Relaxed structures from a DFT study of an O vacancy near the interface of amorphous SiO2 on amorphous InGaZnO4 (model 2)

They can include metastable forms and reference structures, such as a clean host or a free molecule. Learned potentials proposed many of the starting structures, and made any amorphous part.

A reaction's end (Ga20H2In20O149Si35Zn20), relaxed in HSE06:
246
Lattice="11 0 0 0 11 0 0 0 26.7144" pbc="T T T"
In 0.087 9.055 0.037
O 3.542 9.083 0.128
Zn 8.976 0.918 0.199
O 6.966 1.19 0.209
Zn 10.59 3.351 0.501
O 7.161 3.745 0.506
O 6.81 6.833 0.712
H 10.225 7.546 0.836
O 7.057 9.367 1.12
O 9.815 10.407 1.064
Ga 2.585 10.569 1.099
Zn 2.811 7.663 1.325
Zn 6.078 0.021 1.452
Zn 0.167 6.17 1.463
O 9.393 2.298 1.611
Zn 2.185 2.703 1.705
O 4.088 6.313 1.743
O 1.468 9.203 1.742
O 0.787 4.173 1.877
O 9.086 5.354 1.903
O 4.237 10.959 1.885
O 1.604 0.923 2.068
Zn 10.551 0.877 2.428
In 7.857 3.33 2.566
In 5.857 6.692 2.589
In 8.756 9.245 2.572
O 1.476 6.814 2.835
O 3.4 3.438 2.927
H 10.259 8.464 3.224
O 6.489 1.961 3.319
In 2.954 5.399 3.285
O 8.864 0.065 3.545
O 7.592 7.594 3.513
O 6.777 5.071 3.594
Ga 1.342 8.585 3.568
Ga 4.448 10.226 3.599
Ga 8.617 5.917 3.663
O 3.336 8.776 3.72
O 6.295 10.219 3.746
Zn 4.707 2.453 3.93
In 0.056 3.985 3.866
Zn 1.869 0.907 4.152
O 0.213 1.913 4.161
O 9.02 3.894 4.27
O 10.272 6.128 4.422
O 4.491 6.377 4.445
O 3.78 0.695 4.498
Ga 7.265 0.716 4.498
O 0.872 10.147 4.573
Zn 10.124 0.388 5.09
O 1.663 4.746 5.108
Zn 6.814 8.681 5.132
Ga 5.772 5.195 5.283
Ga 3.59 7.822 5.416
O 4.575 3.724 5.511
O 1.626 7.868 5.492
O 8.558 1.399 5.708
O 4.927 9.118 5.887
O 8.22 9.581 6.099
O 6.108 1.01 6.25
Ga 2.82 3.701 6.156
In 0.251 6.388 6.201
O 6.568 6.785 6.182
O 2.431 1.892 6.398
In 8.987 3.319 6.373
O 7.024 4.287 6.412
Ga 1.022 9.587 6.418
In 4.18 0.224 6.537
O 10.971 0.105 6.878
O 3.796 6.851 7.022
O 9.484 5.361 7.151
Zn 7.823 0.441 7.311
Zn 6.151 2.746 7.282
O 10.864 3.114 7.341
O 2.625 9.944 7.259
Ga 0.881 1.591 7.419
Ga 7.675 5.856 7.357
Zn 5.436 7.839 7.445
O 10.816 8.414 7.45
Ga 8.984 8.885 7.574
O 2.847 4.223 7.905
O 8.023 2.346 8.142
O 0.997 6.144 8.213
Ga 2.913 6.049 8.387
O 8.164 7.455 8.383
O 4.356 0.667 8.614
Zn 10.86 4.572 8.634
O 8.329 10.177 8.782
Zn 3.285 2.589 8.89
O 5.375 3.115 9.009
O 5.369 8.799 9.037
O 1.597 1.548 9.111
O 7.141 5.3 9.093
Ga 0.594 7.892 9.238
In 3.49 9.751 9.162
O 2.502 7.794 9.562
Ga 8.553 2.749 9.828
O 4.144 5.842 9.809
Ga 8.658 6.233 9.838
Ga 5.6 4.699 9.931
Zn 9.774 10.622 10.035
O 0.447 9.636 10.051
O 9.906 1.557 10.206
O 9.447 4.434 10.16
O 10.266 7.138 10.249
In 6.983 8.994 10.278
In 5.246 1.393 10.407
Ga 0.634 2.031 10.566
O 3.687 2.701 10.864
O 1.003 3.824 10.927
O 7.309 2.191 11.108
O 3.428 10.591 11.057
Ga 3.645 7.112 11.153
O 7.817 7.178 11.194
O 6.051 10.675 11.283
O 8.666 9.768 11.518
Ga 2.702 3.923 11.709
O 5.884 4.787 11.76
In 1.519 10.135 11.753
Zn 10.533 4.702 11.943
O 5.242 7.9 11.885
O 0.882 1.122 12.131
O 2.963 5.697 12.258
In 9.598 7.988 12.258
O 2.649 8.284 12.286
In 7.582 0.427 12.43
Zn 6.88 3.423 12.684
In 4.343 9.674 12.741
O 10.715 6.346 12.847
In 6.632 6.459 12.778
Zn 1.41 7.066 13.179
O 0.263 9.084 13.305
O 6.182 1.846 13.494
O 2.584 3.439 13.48
O 10.31 3.456 13.621
O 8.047 4.731 13.578
O 8.111 7.593 13.845
O 2.405 10.498 13.805
O 8.909 0.642 13.881
In 0.935 2.126 13.914
O 5.549 10.492 14.167
In 3.443 5.111 14.282
O 5.253 6.24 14.436
Si 1.104 9.866 14.489
Si 9.149 4.079 14.597
Si 5.594 0.996 14.749
O 0.133 0.073 15.006
O 2.139 6.524 15.066
O 4.153 1.576 15.215
Si 9.497 10.936 15.166
Si 8.135 8.083 15.384
O 9.002 9.429 15.393
O 8.307 2.994 15.459
O 3.996 8.25 15.633
Si 5.27 7.258 15.732
O 1.63 2.455 15.758
O 9.856 4.989 15.761
O 6.571 8.17 15.826
O 1.41 8.925 15.76
O 6.576 1.122 16.044
Si 2.491 7.774 16.048
Si 3.16 2.425 16.139
O 3.838 4.011 16.177
O 9.155 0.732 16.517
Si 7.965 1.813 16.499
O 8.78 7.158 16.52
O 5.051 6.246 16.977
Si 9.413 5.803 17.09
Si 4.678 4.742 17.419
O 2.515 7.465 17.616
O 3.209 1.929 17.661
O 5.998 3.91 17.693
O 7.953 2.359 18.016
O 8.335 4.997 17.98
O 10.594 6.2 18.123
O 0.803 0.754 18.407
Si 7.406 3.789 18.486
O 3.778 4.744 18.73
Si 2.077 1.734 18.786
Si 2.604 7.869 19.177
O 9.933 9.737 19.24
O 1.466 3.148 19.265
O 3.003 9.411 19.402
Si 10.906 0.022 19.553
Si 10.89 6.515 19.691
O 1.185 7.462 19.805
O 2.955 1.028 19.954
O 3.71 7.013 19.964
O 7.244 3.808 20.078
Si 3.841 5.432 20.2
O 9.955 1.1 20.32
O 0.121 5.092 20.445
O 9.743 7.398 20.428
Si 2.607 10.549 20.494
Si 1.277 3.97 20.642
Si 9.351 8.959 20.583
O 1.01 10.489 20.624
O 5.238 5.243 20.925
O 7.766 8.998 20.949
O 2.639 4.76 21.032
Si 6.524 4.411 21.39
Si 9.413 0.562 21.758
O 0.998 2.862 21.782
O 9.867 9.961 21.809
O 7.795 0.48 21.861
O 3.272 10.359 21.92
O 7.522 5.413 22.132
Si 7.311 9.945 22.215
O 5.997 3.204 22.315
O 5.73 9.732 22.305
O 10.03 1.514 22.899
Si 4.473 10.479 22.967
Si 0.46 2.235 23.159
O 4.953 0.983 23.268
O 9.784 5.073 23.371
Si 8.361 5.856 23.432
O 8.836 7.404 23.358
Si 5.39 2.485 23.602
O 7.925 9.719 23.712
O 1.368 1.156 23.972
O 4.023 3.185 24.169
O 0.471 3.422 24.24
O 3.953 9.793 24.317
O 1.146 5.904 24.358
Si 8.938 8.644 24.392
Si 10.892 4.889 24.503
O 6.506 2.579 24.783
O 7.564 5.523 24.766
O 10.388 9.142 24.82
O 3.43 7.25 24.919
Si 4.127 8.641 25.423
Si 2.292 6.229 25.463
Si 1.184 1.191 25.597
O 5.723 8.458 25.61
Si 3.524 3.327 25.693
O 8.285 8.152 25.823
O 2.985 4.818 25.93
O 10.256 4.899 26.02
O 10.732 1.679 26.114
O 2.313 2.31 26.197
O 1.567 10.758 26.223
Si 6.351 2.608 26.396
O 4.75 2.857 26.667
In 8.238 5.489 26.664
O 1.523 6.904 26.706
Si 6.911 8.258 26.658
